Relaxed structures from a DFT study of Zr on Cu's site at the 1/2⟨110⟩ 60° dislocation in Cu (Fm-3m)

They can include metastable forms and reference structures, such as a clean host or a free molecule. Learned potentials proposed many of the starting structures, and made any amorphous part.

The defect in the dipole's cell (Cu629Zr), relaxed in PBEsol with the first 423 atoms held:
630
Lattice="38.3183 0 -0.6299 1.134 24.7042 0.6525 0 0 7.559" pbc="T T T"
Cu 37.302 9.267 -0.253
Cu 34.447 11.239 -0.177
Cu 31.819 0.883 -0.057
Cu 25.798 4.902 -0.086
Cu 21.376 4.965 -0.121
Cu 16.905 5.121 -0.135
Cu 22.924 6.986 -0.073
Cu 27.272 6.958 -0.053
Cu 31.613 7.018 -0.056
Cu 18.603 7.118 -0.092
Cu 35.933 7.139 -0.117
Cu 33.022 9.123 -0.106
Cu 30.176 11.139 -0.064
Cu 36.321 1.027 0.007
Cu 33.232 2.956 -0.027
Cu 37.722 3.107 0.033
Cu 30.205 4.933 -0.049
Cu 34.618 5.036 -0.019
Cu 24.434 9.028 -0.037
Cu 28.729 9.04 -0.048
Cu 20.152 9.137 -0.045
Cu 1.882 7.311 0.271
Cu 34.638 21.572 0.59
Cu 36.044 23.65 0.636
Cu 2.519 1.179 0.718
Cu 0.779 5.183 0.729
Cu 37.773 19.651 0.664
Cu 39.147 21.733 0.676
Cu 3.948 3.23 0.837
Cu 36.519 17.538 0.844
Cu 7.054 1.239 0.867
Cu 38.01 13.446 0.908
Cu 11.574 1.232 0.953
Cu 8.514 3.272 1.002
Cu 5.376 5.264 1.049
Cu 36.582 11.314 0.997
Cu 35.155 15.408 1.004
Cu 13.071 3.241 1.051
Cu 19.151 5.034 1.129
Cu 14.624 5.216 1.125
Cu 9.965 5.306 1.124
Cu 38.073 7.225 1.056
Cu 35.164 9.186 1.094
Cu 33.741 13.292 1.095
Cu 34.068 0.947 1.237
Cu 31.001 2.902 1.207
Cu 23.59 4.921 1.154
Cu 28.002 4.907 1.194
Cu 32.408 4.977 1.225
Cu 20.756 7.04 1.176
Cu 25.098 6.959 1.198
Cu 29.444 6.98 1.209
Cu 33.777 7.071 1.185
Cu 16.478 7.215 1.163
Cu 8.213 7.37 1.197
Cu 12.332 7.409 1.169
Cu 26.582 9.021 1.222
Cu 22.288 9.067 1.22
Cu 30.876 9.075 1.191
Cu 18.027 9.23 1.212
Cu 13.807 9.441 1.219
Cu 9.595 9.493 1.25
Cu 32.311 11.181 1.15
Cu 35.471 3.026 1.258
Cu 36.843 5.107 1.274
Cu 5.38 9.435 1.33
Cu 6.79 11.538 1.327
Cu 15.279 11.455 1.26
Cu 11.032 11.574 1.276
Cu 8.23 13.638 1.325
Cu 12.496 13.624 1.302
Cu 9.696 15.72 1.333
Cu 13.987 15.659 1.337
Cu 6.839 17.767 1.347
Cu 3.883 19.775 1.335
Cu 2.234 23.81 1.326
Cu 4.005 7.338 1.35
Cu 2.533 11.462 1.442
Cu 3.964 13.57 1.393
Cu 1.111 15.571 1.445
Cu 5.401 15.675 1.358
Cu 2.503 17.683 1.365
Cu 11.186 17.778 1.36
Cu 8.288 19.837 1.367
Cu 12.703 19.811 1.406
Cu 5.296 21.849 1.355
Cu 9.753 21.882 1.421
Cu 6.732 23.905 1.412
Cu 1.119 9.351 1.524
Cu 14.21 21.822 1.469
Cu 11.227 23.913 1.505
Cu 0.26 1.11 1.93
Cu 35.528 19.575 1.856
Cu 36.899 21.653 1.904
Cu 33.785 23.576 1.852
Cu 38.3 23.733 1.927
Cu 1.669 3.186 1.986
Cu 38.663 17.619 2.031
Cu 4.785 1.219 2.052
Cu 9.318 1.248 2.18
Cu 13.827 1.177 2.232
Cu 6.231 3.251 2.2
Cu 3.078 5.236 2.17
Cu 38.716 11.397 2.162
Cu 37.29 15.494 2.156
Cu 34.39 17.446 2.242
Cu 15.343 3.156 2.32
Cu 10.794 3.279 2.294
Cu 37.302 9.267 2.267
Cu 34.447 11.239 2.343
Cu 35.876 13.363 2.262
Cu 25.798 4.902 2.434
Cu 21.376 4.965 2.399
Cu 16.905 5.121 2.384
Cu 7.662 5.286 2.365
Cu 12.299 5.29 2.387
Cu 22.924 6.986 2.447
Cu 18.603 7.118 2.427
Cu 35.933 7.139 2.403
Cu 14.389 7.326 2.424
Cu 10.282 7.41 2.438
Cu 33.022 9.123 2.414
Cu 31.819 0.883 2.463
Cu 36.321 1.027 2.526
Cu 33.232 2.956 2.492
Cu 30.205 4.933 2.47
Cu 34.618 5.036 2.501
Cu 27.272 6.958 2.466
Cu 31.613 7.018 2.463
Cu 6.117 7.343 2.503
Cu 24.434 9.028 2.483
Cu 28.729 9.04 2.472
Cu 20.152 9.137 2.475
Cu 15.915 9.339 2.473
Cu 7.49 9.461 2.54
Cu 11.7 9.499 2.49
Cu 30.176 11.139 2.456
Cu 17.398 11.351 2.517
Cu 13.156 11.537 2.525
Cu 37.722 3.107 2.552
Cu 4.665 11.505 2.634
Cu 8.911 11.566 2.556
Cu 6.098 13.609 2.611
Cu 10.362 13.648 2.569
Cu 14.627 13.561 2.56
Cu 7.548 15.706 2.6
Cu 11.843 15.705 2.593
Cu 4.669 17.732 2.61
Cu 13.359 17.744 2.632
Cu 9.011 17.784 2.611
Cu 1.675 19.72 2.579
Cu 6.086 19.815 2.609
Cu 10.493 19.836 2.647
Cu 3.066 21.799 2.589
Cu 7.524 21.876 2.647
Cu 4.482 23.87 2.623
Cu 3.256 9.406 2.669
Cu 1.828 13.517 2.715
Cu 3.254 15.63 2.651
Cu 11.98 21.866 2.709
Cu 8.982 23.918 2.724
Cu 1.882 7.311 2.79
Cu 13.468 23.881 2.791
Cu 34.638 21.572 3.11
Cu 2.519 1.179 3.238
Cu 0.779 5.183 3.249
Cu 37.773 19.651 3.183
Cu 39.147 21.733 3.195
Cu 36.044 23.65 3.156
Cu 7.054 1.239 3.387
Cu 3.948 3.23 3.357
Cu 38.01 13.446 3.427
Cu 36.519 17.538 3.364
Cu 11.574 1.232 3.472
Cu 8.514 3.272 3.521
Cu 36.582 11.314 3.517
Cu 35.155 15.408 3.524
Cu 13.071 3.241 3.571
Cu 19.151 5.034 3.649
Cu 14.624 5.216 3.644
Cu 5.376 5.264 3.569
Cu 9.965 5.306 3.644
Cu 38.073 7.225 3.576
Cu 35.164 9.186 3.614
Cu 33.741 13.292 3.615
Cu 31.001 2.902 3.727
Cu 23.59 4.921 3.674
Cu 28.002 4.907 3.713
Cu 32.408 4.977 3.744
Cu 20.756 7.04 3.696
Cu 25.098 6.959 3.718
Cu 29.444 6.98 3.729
Cu 33.777 7.071 3.705
Cu 16.478 7.215 3.683
Cu 8.213 7.37 3.717
Cu 12.332 7.409 3.689
Cu 26.582 9.021 3.741
Cu 22.288 9.067 3.739
Cu 30.876 9.075 3.711
Cu 18.027 9.23 3.732
Cu 13.807 9.441 3.739
Cu 32.311 11.181 3.669
Cu 34.068 0.947 3.757
Cu 35.471 3.026 3.777
Cu 36.843 5.107 3.793
Cu 5.38 9.435 3.849
Cu 9.595 9.493 3.769
Cu 6.79 11.538 3.847
Cu 15.279 11.455 3.779
Cu 11.032 11.574 3.796
Cu 8.23 13.638 3.844
Cu 12.496 13.624 3.822
Cu 2.234 23.81 3.846
Cu 4.005 7.338 3.87
Cu 3.964 13.57 3.913
Cu 5.401 15.675 3.878
Cu 9.696 15.72 3.853
Cu 13.987 15.659 3.857
Cu 2.503 17.683 3.885
Cu 6.839 17.767 3.866
Cu 11.186 17.778 3.88
Cu 3.883 19.775 3.854
Cu 8.288 19.837 3.887
Cu 12.703 19.811 3.925
Cu 5.296 21.849 3.875
Cu 9.753 21.882 3.941
Cu 6.732 23.905 3.932
Cu 1.119 9.351 4.043
Cu 2.533 11.462 3.961
Cu 1.111 15.571 3.965
Cu 14.21 21.822 3.989
Cu 11.227 23.913 4.024
Cu 0.26 1.11 4.449
Cu 35.528 19.575 4.376
Cu 36.899 21.653 4.424
Cu 33.785 23.576 4.372
Cu 38.3 23.733 4.447
Cu 1.669 3.186 4.505
Cu 38.663 17.619 4.55
Cu 4.785 1.219 4.571
Cu 9.318 1.248 4.7
Cu 6.231 3.251 4.719
Cu 3.078 5.236 4.69
Cu 38.716 11.397 4.681
Cu 37.29 15.494 4.676
Cu 13.827 1.177 4.751
Cu 15.343 3.156 4.84
Cu 10.794 3.279 4.814
Cu 37.302 9.267 4.786
Cu 35.876 13.363 4.781
Cu 34.39 17.446 4.762
Cu 21.376 4.965 4.919
Cu 16.905 5.121 4.904
Cu 7.662 5.286 4.885
Cu 12.299 5.29 4.907
Cu 18.603 7.118 4.947
Cu 35.933 7.139 4.922
Cu 14.389 7.326 4.943
Cu 33.022 9.123 4.934
Cu 34.447 11.239 4.862
Cu 31.819 0.883 4.982
Cu 36.321 1.027 5.046
Cu 33.232 2.956 5.012
Cu 25.798 4.902 4.953
Cu 30.205 4.933 4.99
Cu 34.618 5.036 5.02
Cu 22.924 6.986 4.966
Cu 27.272 6.958 4.986
Cu 31.613 7.018 4.983
Cu 6.117 7.343 5.022
Cu 10.282 7.41 4.958
Cu 24.434 9.028 5.003
Cu 28.729 9.04 4.992
Cu 20.152 9.137 4.994
Cu 15.915 9.339 4.992
Cu 11.7 9.499 5.01
Cu 30.176 11.139 4.975
Cu 17.398 11.351 5.037
Cu 13.156 11.537 5.045
Cu 37.722 3.107 5.072
Cu 7.49 9.461 5.06
Cu 8.911 11.566 5.076
Cu 6.098 13.609 5.131
Cu 10.362 13.648 5.089
Cu 14.627 13.561 5.08
Cu 7.548 15.706 5.12
Cu 11.843 15.705 5.113
Cu 4.669 17.732 5.129
Cu 9.011 17.784 5.13
Cu 1.675 19.72 5.099
Cu 6.086 19.815 5.129
Cu 3.066 21.799 5.109
Cu 4.482 23.87 5.142
Cu 3.256 9.406 5.188
Cu 4.665 11.505 5.153
Cu 1.828 13.517 5.234
Cu 3.254 15.63 5.17
Cu 13.359 17.744 5.151
Cu 10.493 19.836 5.167
Cu 7.524 21.876 5.167
Cu 11.98 21.866 5.229
Cu 8.982 23.918 5.244
Cu 1.882 7.311 5.31
Cu 13.468 23.881 5.311
Cu 34.638 21.571 5.63
Cu 37.773 19.651 5.703
Cu 39.147 21.733 5.715
Cu 36.044 23.65 5.675
Cu 2.519 1.179 5.758
Cu 0.779 5.183 5.768
Cu 7.054 1.239 5.907
Cu 3.948 3.23 5.877
Cu 38.01 13.446 5.947
Cu 36.519 17.538 5.883
Cu 11.574 1.232 5.992
Cu 8.514 3.272 6.041
Cu 36.582 11.314 6.036
Cu 35.155 15.408 6.043
Cu 13.071 3.241 6.09
Cu 5.376 5.264 6.088
Cu 38.073 7.225 6.096
Cu 35.164 9.186 6.133
Cu 33.741 13.292 6.134
Cu 31.001 2.902 6.247
Cu 23.59 4.921 6.194
Cu 28.002 4.907 6.233
Cu 19.151 5.034 6.168
Cu 14.624 5.216 6.164
Cu 9.965 5.306 6.164
Cu 20.756 7.04 6.215
Cu 25.098 6.959 6.237
Cu 29.444 6.98 6.249
Cu 33.777 7.071 6.224
Cu 16.478 7.215 6.202
Cu 8.213 7.37 6.236
Cu 12.332 7.409 6.209
Cu 30.876 9.075 6.231
Cu 32.311 11.181 6.189
Cu 34.068 0.947 6.277
Cu 35.471 3.026 6.297
Cu 32.408 4.977 6.264
Cu 36.843 5.107 6.313
Cu 26.582 9.021 6.261
Cu 22.288 9.067 6.259
Cu 18.027 9.23 6.251
Cu 13.807 9.441 6.258
Cu 9.595 9.493 6.289
Cu 15.279 11.455 6.299
Cu 11.032 11.574 6.316
Cu 12.496 13.624 6.342
Cu 4.005 7.338 6.389
Cu 5.38 9.435 6.369
Cu 6.79 11.538 6.367
Cu 3.964 13.57 6.433
Cu 8.23 13.638 6.364
Cu 5.401 15.675 6.397
Cu 9.696 15.72 6.373
Cu 13.987 15.659 6.377
Cu 2.503 17.683 6.404
Cu 6.839 17.767 6.386
Cu 11.186 17.778 6.4
Cu 3.883 19.775 6.374
Cu 8.288 19.837 6.406
Cu 12.703 19.811 6.445
Cu 5.296 21.849 6.395
Cu 2.234 23.81 6.365
Cu 2.533 11.462 6.481
Cu 1.111 15.571 6.484
Cu 14.21 21.822 6.509
Cu 9.753 21.882 6.461
Cu 6.732 23.905 6.452
Cu 11.227 23.913 6.544
Cu 1.119 9.351 6.563
Cu 35.528 19.575 6.895
Cu 36.899 21.653 6.944
Cu 33.785 23.576 6.892
Cu 0.26 1.11 6.969
Cu 1.669 3.186 7.025
Cu 38.3 23.733 6.966
Cu 4.785 1.219 7.091
Cu 38.663 17.619 7.07
Cu 9.318 1.248 7.22
Cu 6.231 3.251 7.239
Cu 3.078 5.236 7.209
Cu 38.716 11.397 7.201
Cu 37.29 15.494 7.196
Cu 13.827 1.177 7.271
Cu 10.794 3.279 7.334
Cu 35.876 13.363 7.301
Cu 34.39 17.446 7.281
Cu 15.343 3.156 7.359
Cu 7.662 5.286 7.405
Cu 12.299 5.29 7.426
Cu 6.117 7.343 7.542
Cu 14.389 7.326 7.463
Cu 10.282 7.41 7.478
Cu 15.915 9.339 7.512
Cu 11.7 9.499 7.53
Cu 7.49 9.461 7.58
Cu 17.398 11.351 7.556
Cu 13.156 11.537 7.565
Cu 8.911 11.566 7.595
Cu 10.362 13.648 7.61
Cu 14.627 13.561 7.599
Cu 7.548 15.706 7.64
Cu 11.843 15.705 7.633
Cu 4.669 17.732 7.649
Cu 1.675 19.72 7.619
Cu 6.086 19.815 7.648
Cu 3.066 21.799 7.628
Cu 3.256 9.406 7.708
Cu 4.665 11.505 7.673
Cu 6.098 13.609 7.651
Cu 3.254 15.63 7.69
Cu 13.359 17.744 7.671
Cu 9.011 17.784 7.651
Cu 10.493 19.836 7.686
Cu 7.524 21.876 7.688
Cu 11.98 21.866 7.75
Cu 4.482 23.87 7.662
Cu 1.828 13.517 7.754
Cu 8.982 23.918 7.763
Cu 13.468 23.881 7.83
Cu 18.33 1.004 -0.262
Cu 22.831 0.859 -0.22
Cu 19.849 2.975 -0.182
Cu 27.339 0.847 -0.147
Cu 24.317 2.871 -0.142
Cu 28.779 2.879 -0.081
Cu 31.61 13.242 -0.093
Cu 25.916 11.08 -0.017
Cu 21.642 11.155 -0.006
Cu 23.114 13.162 0.027
Cu 27.364 13.175 -0.007
Cu 28.781 15.284 0.004
Cu 30.168 17.392 0.026
Cu 24.582 15.172 0.059
Cu 25.991 17.323 0.105
Cu 21.894 17.397 0.125
Zr 24.032 19.417 0.163
Cu 28.709 19.462 0.207
Cu 25.61 21.54 0.287
Cu 22.46 23.575 0.335
Cu 33.247 19.514 0.445
Cu 30.104 21.503 0.395
Cu 27.032 23.542 0.404
Cu 31.53 23.535 0.532
Cu 20.582 0.919 1.014
Cu 16.079 1.094 0.985
Cu 25.076 0.827 1.07
Cu 22.087 2.91 1.095
Cu 26.544 2.859 1.147
Cu 17.6 3.063 1.067
Cu 29.574 0.849 1.162
Cu 28.046 11.107 1.226
Cu 29.484 13.208 1.219
Cu 30.896 15.306 1.207
Cu 32.273 17.398 1.16
Cu 23.777 11.092 1.252
Cu 19.515 11.245 1.256
Cu 25.248 13.131 1.276
Cu 20.984 13.254 1.294
Cu 16.752 13.472 1.3
Cu 22.451 15.239 1.331
Cu 26.681 15.244 1.3
Cu 18.245 15.492 1.344
Cu 28.068 17.376 1.342
Cu 23.941 17.163 1.417
Cu 19.795 17.51 1.39
Cu 15.521 17.682 1.382
Cu 17.123 19.689 1.429
Cu 21.578 19.524 1.457
Cu 26.467 19.451 1.454
Cu 30.958 19.482 1.543
Cu 18.679 21.672 1.49
Cu 15.708 23.819 1.55
Cu 23.19 21.541 1.553
Cu 27.837 21.497 1.59
Cu 24.73 23.512 1.624
Cu 20.205 23.646 1.573
Cu 29.266 23.519 1.722
Cu 32.371 21.52 1.759
Cu 22.83 0.85 2.299
Cu 18.33 1.005 2.256
Cu 19.846 2.983 2.333
Cu 27.314 0.82 2.373
Cu 24.317 2.867 2.377
Cu 28.771 2.868 2.44
Cu 31.61 13.241 2.427
Cu 33.021 15.341 2.379
Cu 25.917 11.075 2.501
Cu 21.641 11.155 2.515
Cu 23.113 13.164 2.548
Cu 27.366 13.176 2.515
Cu 28.783 15.287 2.522
Cu 30.162 17.396 2.546
Cu 18.871 13.37 2.558
Cu 24.589 15.152 2.595
Cu 20.356 15.387 2.6
Cu 16.122 15.583 2.601
Cu 25.987 17.344 2.621
Cu 21.887 17.403 2.645
Cu 17.67 17.603 2.649
Cu 23.957 19.402 2.741
Cu 28.697 19.463 2.737
Cu 19.334 19.607 2.703
Cu 14.906 19.759 2.679
Cu 16.438 21.756 2.743
Cu 25.484 21.426 2.788
Cu 20.918 21.588 2.766
Cu 17.951 23.736 2.822
Cu 30.092 21.499 2.917
Cu 26.972 23.479 2.923
Cu 22.451 23.578 2.866
Cu 33.254 19.514 2.963
Cu 31.524 23.532 3.053
Cu 20.571 0.941 3.529
Cu 16.078 1.095 3.506
Cu 25.068 0.815 3.588
Cu 22.088 2.908 3.614
Cu 17.6 3.064 3.587
Cu 29.565 0.84 3.681
Cu 26.542 2.855 3.666
Cu 28.047 11.104 3.745
Cu 29.484 13.21 3.738
Cu 30.895 15.308 3.726
Cu 32.273 17.398 3.677
Cu 23.778 11.094 3.772
Cu 19.515 11.247 3.775
Cu 25.254 13.115 3.797
Cu 20.987 13.261 3.814
Cu 16.752 13.47 3.82
Cu 22.461 15.263 3.85
Cu 26.683 15.258 3.817
Cu 18.245 15.49 3.863
Cu 23.945 17.245 3.892
Cu 28.06 17.383 3.865
Cu 19.799 17.512 3.91
Cu 15.521 17.681 3.901
Cu 17.107 19.689 3.95
Cu 26.366 19.432 3.957
Cu 21.608 19.518 3.951
Cu 23.193 21.487 4.036
Cu 18.67 21.674 4.013
Cu 30.974 19.481 4.06
Cu 27.785 21.464 4.107
Cu 24.715 23.483 4.144
Cu 20.197 23.652 4.093
Cu 15.706 23.819 4.069
Cu 29.243 23.501 4.24
Cu 32.371 21.52 4.278
Cu 22.829 0.854 4.817
Cu 18.33 1.004 4.778
Cu 27.312 0.819 4.891
Cu 24.316 2.869 4.895
Cu 19.848 2.98 4.859
Cu 31.61 13.241 4.946
Cu 33.021 15.342 4.898
Cu 28.77 2.868 4.957
Cu 25.918 11.074 5.026
Cu 21.641 11.156 5.035
Cu 27.367 13.176 5.03
Cu 28.785 15.287 5.042
Cu 23.113 13.166 5.066
Cu 18.872 13.369 5.077
Cu 24.588 15.164 5.083
Cu 20.357 15.387 5.119
Cu 16.122 15.582 5.121
Cu 30.167 17.394 5.062
Cu 23.953 19.381 5.146
Cu 25.988 17.339 5.153
Cu 21.886 17.403 5.167
Cu 17.671 17.602 5.167
Cu 28.709 19.459 5.23
Cu 19.335 19.607 5.206
Cu 14.906 19.759 5.203
Cu 25.471 21.411 5.339
Cu 20.917 21.593 5.272
Cu 16.437 21.756 5.264
Cu 17.951 23.736 5.343
Cu 30.098 21.498 5.431
Cu 26.967 23.475 5.44
Cu 22.442 23.599 5.353
Cu 33.251 19.514 5.485
Cu 31.528 23.533 5.57
Cu 16.079 1.094 6.025
Cu 25.071 0.828 6.106
Cu 20.581 0.922 6.053
Cu 22.088 2.911 6.134
Cu 17.601 3.063 6.106
Cu 29.574 0.847 6.199
Cu 26.543 2.859 6.185
Cu 30.896 15.306 6.247
Cu 32.274 17.398 6.198
Cu 23.778 11.093 6.291
Cu 28.046 11.108 6.265
Cu 19.516 11.246 6.295
Cu 25.248 13.133 6.313
Cu 29.484 13.209 6.258
Cu 20.984 13.256 6.333
Cu 16.752 13.471 6.339
Cu 26.682 15.242 6.333
Cu 22.452 15.242 6.369
Cu 18.245 15.491 6.382
Cu 23.942 17.176 6.372
Cu 28.072 17.374 6.383
Cu 19.794 17.509 6.432
Cu 15.521 17.681 6.42
Cu 21.577 19.527 6.446
Cu 26.484 19.439 6.459
Cu 17.123 19.689 6.47
Cu 23.174 21.568 6.512
Cu 18.678 21.672 6.534
Cu 30.962 19.481 6.58
Cu 27.842 21.49 6.62
Cu 20.203 23.645 6.617
Cu 15.708 23.819 6.589
Cu 24.722 23.515 6.662
Cu 32.373 21.52 6.797
Cu 29.269 23.516 6.756
Cu 33.022 15.341 7.418
Cu 18.867 13.364 7.597
Cu 20.35 15.379 7.639
Cu 16.123 15.583 7.641
Cu 17.669 17.602 7.688
Cu 19.35 19.606 7.734
Cu 14.91 19.759 7.72
Cu 20.943 21.579 7.799
Cu 16.437 21.757 7.783
Cu 17.954 23.735 7.862
